Relaxed structures: CsSnFBr2

In CsSnFBr2, a fraction x of the Sn atoms was replaced by Ge. Every composition used one cell of 10 atoms with 2 of these sites, and the atoms and the lattice relaxed.

CsSnFBr2 (P21/m), relaxed in WC (GPAW):
{"group": "P2_1/m", "cell": {"a": 8.484, "b": 4.372, "c": 8.644, "beta": 108.46}, "sites": [["Br", "2e", 0.2019, 0.25, 0.0213], ["Br", "2e", 0.4095, 0.25, 0.666], ["Cs", "2e", 0.1473, 0.75, 0.3431], ["F", "2e", 0.1076, 0.75, 0.6904], ["Sn", "2e", 0.3373, 0.75, 0.8665]]}

CsSnFBr2 (P21/m), relaxed in vdW-DF2 (VASP):
{"group": "P2_1/m", "cell": {"a": 8.522, "b": 4.646, "c": 9.017, "beta": 104.28}, "sites": [["Br", "2e", 0.2212, 0.25, 0.0223], ["Br", "2e", 0.3995, 0.25, 0.6313], ["Cs", "2e", 0.1381, 0.75, 0.3298], ["F", "2e", 0.094, 0.75, 0.6755], ["Sn", "2e", 0.3291, 0.75, 0.8283]]}

CsSnFBr2 (P21/m), relaxed in r2SCAN+SOC (our DFT code):
{"group": "P2_1/m", "cell": {"a": 8.61, "b": 4.427, "c": 8.761, "beta": 107.01}, "sites": [["Br", "2e", 0.1987, 0.25, 0.0165], ["Br", "2e", 0.4012, 0.25, 0.6576], ["Cs", "2e", 0.1457, 0.75, 0.3412], ["F", "2e", 0.1081, 0.75, 0.6916], ["Sn", "2e", 0.3306, 0.75, 0.8584]]}

CsSnFBr2 (P21/m), relaxed in r2SCANh+SOC (our DFT code):
{"group": "P2_1/m", "cell": {"a": 8.607, "b": 4.422, "c": 8.751, "beta": 107.01}, "sites": [["Br", "2e", 0.1983, 0.25, 0.0162], ["Br", "2e", 0.4002, 0.25, 0.6576], ["Cs", "2e", 0.1458, 0.75, 0.341], ["F", "2e", 0.1088, 0.75, 0.6926], ["Sn", "2e", 0.3304, 0.75, 0.8586]]}

CsSnFBr2 (P21/m), relaxed in LDA (SIESTA):
{"group": "P2_1/m", "cell": {"a": 8.149, "b": 4.326, "c": 8.408, "beta": 106.75}, "sites": [["Br", "2e", 0.1965, 0.25, 0.0254], ["Br", "2e", 0.4156, 0.25, 0.6584], ["Cs", "2e", 0.1415, 0.75, 0.3468], ["F", "2e", 0.1019, 0.75, 0.6845], ["Sn", "2e", 0.3404, 0.75, 0.8656]]}

Cs2SnGeF2Br4 (Pm), unstable to distortion according to a learned potential, relaxed in PBEsol (our DFT code):
{"group": "Pm", "cell": {"a": 8.449, "b": 4.277, "c": 8.607, "beta": 108.4}, "sites": [["Br", "1a", 0.2131, 0, 0.0125], ["Br", "1a", 0.4067, 0, 0.6746], ["Br", "1b", 0.5877, 0.5, 0.342], ["Br", "1b", 0.7975, 0.5, 0.9772], ["Cs", "1a", 0.8501, 0, 0.6584], ["Cs", "1b", 0.1497, 0.5, 0.3375], ["F", "1a", 0.8937, 0, 0.3139], ["F", "1b", 0.1162, 0.5, 0.6957], ["Ge", "1b", 0.325, 0.5, 0.8523], ["Sn", "1a", 0.6604, 0, 0.1359]]}

Cs2SnGeF2Br4 (Pm), unstable to distortion according to a learned potential, relaxed in r2SCAN (our DFT code):
{"group": "Pm", "cell": {"a": 8.579, "b": 4.334, "c": 8.757, "beta": 107.39}, "sites": [["Br", "1a", 0.2095, 0, 0.0085], ["Br", "1a", 0.3989, 0, 0.6672], ["Br", "1b", 0.5954, 0.5, 0.3474], ["Br", "1b", 0.8005, 0.5, 0.9826], ["Cs", "1a", 0.8505, 0, 0.6608], ["Cs", "1b", 0.1507, 0.5, 0.3357], ["F", "1a", 0.8924, 0, 0.3112], ["F", "1b", 0.1167, 0.5, 0.6983], ["Ge", "1b", 0.3186, 0.5, 0.8459], ["Sn", "1a", 0.6667, 0, 0.1425]]}

Cs2SnGeF2Br4 (Pm), unstable to distortion according to a learned potential, relaxed in WC (GPAW):
{"group": "Pm", "cell": {"a": 8.465, "b": 4.275, "c": 8.623, "beta": 108.72}, "sites": [["Br", "1a", 0.2135, 0, 0.0126], ["Br", "1a", 0.4076, 0, 0.6768], ["Br", "1b", 0.5872, 0.5, 0.3403], ["Br", "1b", 0.7971, 0.5, 0.9772], ["Cs", "1a", 0.8493, 0, 0.6586], ["Cs", "1b", 0.1507, 0.5, 0.3378], ["F", "1a", 0.8927, 0, 0.3125], ["F", "1b", 0.1161, 0.5, 0.6956], ["Ge", "1b", 0.3259, 0.5, 0.8539], ["Sn", "1a", 0.6599, 0, 0.1347]]}

Cs2SnGeF2Br4 (Pm), unstable to distortion according to a learned potential, relaxed in vdW-DF2 (VASP):
{"group": "Pm", "cell": {"a": 8.519, "b": 4.537, "c": 8.999, "beta": 104.98}, "sites": [["Br", "1a", 0.2313, 0, 0.0136], ["Br", "1a", 0.3974, 0, 0.6416], ["Br", "1b", 0.5978, 0.5, 0.3749], ["Br", "1b", 0.7731, 0.5, 0.9756], ["Cs", "1a", 0.8607, 0, 0.6725], ["Cs", "1b", 0.1412, 0.5, 0.3235], ["F", "1a", 0.9063, 0, 0.3262], ["F", "1b", 0.1049, 0.5, 0.683], ["Ge", "1b", 0.3202, 0.5, 0.8181], ["Sn", "1a", 0.6672, 0, 0.1712]]}

Cs2SnGeF2Br4 (Pm), unstable to distortion according to a learned potential, relaxed in r2SCAN+SOC (our DFT code):
{"group": "Pm", "cell": {"a": 8.582, "b": 4.332, "c": 8.754, "beta": 107.39}, "sites": [["Br", "1a", 0.2094, 0, 0.0085], ["Br", "1a", 0.399, 0, 0.667], ["Br", "1b", 0.5953, 0.5, 0.3475], ["Br", "1b", 0.8007, 0.5, 0.9827], ["Cs", "1a", 0.8505, 0, 0.6608], ["Cs", "1b", 0.1507, 0.5, 0.3356], ["F", "1a", 0.8922, 0, 0.3113], ["F", "1b", 0.1169, 0.5, 0.6982], ["Ge", "1b", 0.3187, 0.5, 0.8459], ["Sn", "1a", 0.6666, 0, 0.1425]]}

Cs2SnGeF2Br4 (Pm), unstable to distortion according to a learned potential, relaxed in r2SCANh+SOC (our DFT code):
{"group": "Pm", "cell": {"a": 8.578, "b": 4.328, "c": 8.746, "beta": 107.42}, "sites": [["Br", "1a", 0.2088, 0, 0.0083], ["Br", "1a", 0.3981, 0, 0.6673], ["Br", "1b", 0.5962, 0.5, 0.3472], ["Br", "1b", 0.8012, 0.5, 0.983], ["Cs", "1a", 0.8502, 0, 0.6608], ["Cs", "1b", 0.1511, 0.5, 0.3355], ["F", "1a", 0.8915, 0, 0.3101], ["F", "1b", 0.1175, 0.5, 0.6994], ["Ge", "1b", 0.3185, 0.5, 0.8465], ["Sn", "1a", 0.6669, 0, 0.142]]}

Cs2SnGeF2Br4 (Pm), unstable to distortion according to a learned potential, relaxed in LDA (SIESTA):
{"group": "Pm", "cell": {"a": 8.156, "b": 4.223, "c": 8.387, "beta": 107.33}, "sites": [["Br", "1a", 0.2084, 0, 0.0165], ["Br", "1a", 0.4149, 0, 0.671], ["Br", "1b", 0.5805, 0.5, 0.3465], ["Br", "1b", 0.8018, 0.5, 0.9729], ["Cs", "1a", 0.856, 0, 0.6537], ["Cs", "1b", 0.1436, 0.5, 0.3428], ["F", "1a", 0.8965, 0, 0.3178], ["F", "1b", 0.1132, 0.5, 0.6909], ["Ge", "1b", 0.3306, 0.5, 0.8548], ["Sn", "1a", 0.6545, 0, 0.1331]]}

CsGeFBr2 (P21/m), unstable to distortion according to a learned potential, relaxed in PBEsol (our DFT code):
{"group": "P2_1/m", "cell": {"a": 8.348, "b": 4.203, "c": 8.635, "beta": 107.53}, "sites": [["Br", "2e", 0.2259, 0.25, 0.0109], ["Br", "2e", 0.4035, 0.25, 0.653], ["Cs", "2e", 0.1504, 0.75, 0.3262], ["F", "2e", 0.1125, 0.75, 0.6894], ["Ge", "2e", 0.328, 0.75, 0.8369]]}

CsGeFBr2 (P21/m), unstable to distortion according to a learned potential, relaxed in r2SCAN (our DFT code):
{"group": "P2_1/m", "cell": {"a": 8.497, "b": 4.254, "c": 8.77, "beta": 107.44}, "sites": [["Br", "2e", 0.2147, 0.25, 0.0082], ["Br", "2e", 0.3989, 0.25, 0.6577], ["Cs", "2e", 0.1544, 0.75, 0.3301], ["F", "2e", 0.1146, 0.75, 0.6955], ["Ge", "2e", 0.3212, 0.75, 0.841]]}

CsGeFBr2 (P21/m), unstable to distortion according to a learned potential, relaxed in WC (GPAW):
{"group": "P2_1/m", "cell": {"a": 8.346, "b": 4.204, "c": 8.657, "beta": 107.69}, "sites": [["Br", "2e", 0.2285, 0.25, 0.0116], ["Br", "2e", 0.4037, 0.25, 0.6536], ["Cs", "2e", 0.1505, 0.75, 0.3256], ["F", "2e", 0.1119, 0.75, 0.6901], ["Ge", "2e", 0.3293, 0.75, 0.8373]]}

CsGeFBr2 (P21/m), unstable to distortion according to a learned potential, relaxed in vdW-DF2 (VASP):
{"group": "P2_1/m", "cell": {"a": 8.477, "b": 4.438, "c": 8.978, "beta": 105.6}, "sites": [["Br", "2e", 0.2396, 0.25, 0.0153], ["Br", "2e", 0.3981, 0.25, 0.6346], ["Cs", "2e", 0.1427, 0.75, 0.32], ["F", "2e", 0.1036, 0.75, 0.6824], ["Ge", "2e", 0.3238, 0.75, 0.8182]]}

CsGeFBr2 (P21/m), unstable to distortion according to a learned potential, relaxed in r2SCANh+SOC (our DFT code):
{"group": "P2_1/m", "cell": {"a": 8.489, "b": 4.251, "c": 8.767, "beta": 107.53}, "sites": [["Br", "2e", 0.2139, 0.25, 0.0082], ["Br", "2e", 0.3978, 0.25, 0.6583], ["Cs", "2e", 0.1552, 0.75, 0.33], ["F", "2e", 0.1149, 0.75, 0.6971], ["Ge", "2e", 0.3208, 0.75, 0.8419]]}

CsGeFBr2 (P21/m), unstable to distortion according to a learned potential, relaxed in LDA (SIESTA):
{"group": "P2_1/m", "cell": {"a": 8.087, "b": 4.154, "c": 8.365, "beta": 106.79}, "sites": [["Br", "2e", 0.2257, 0.25, 0.0182], ["Br", "2e", 0.4139, 0.25, 0.6506], ["Cs", "2e", 0.1401, 0.75, 0.332], ["F", "2e", 0.1129, 0.75, 0.6834], ["Ge", "2e", 0.338, 0.75, 0.8411]]}
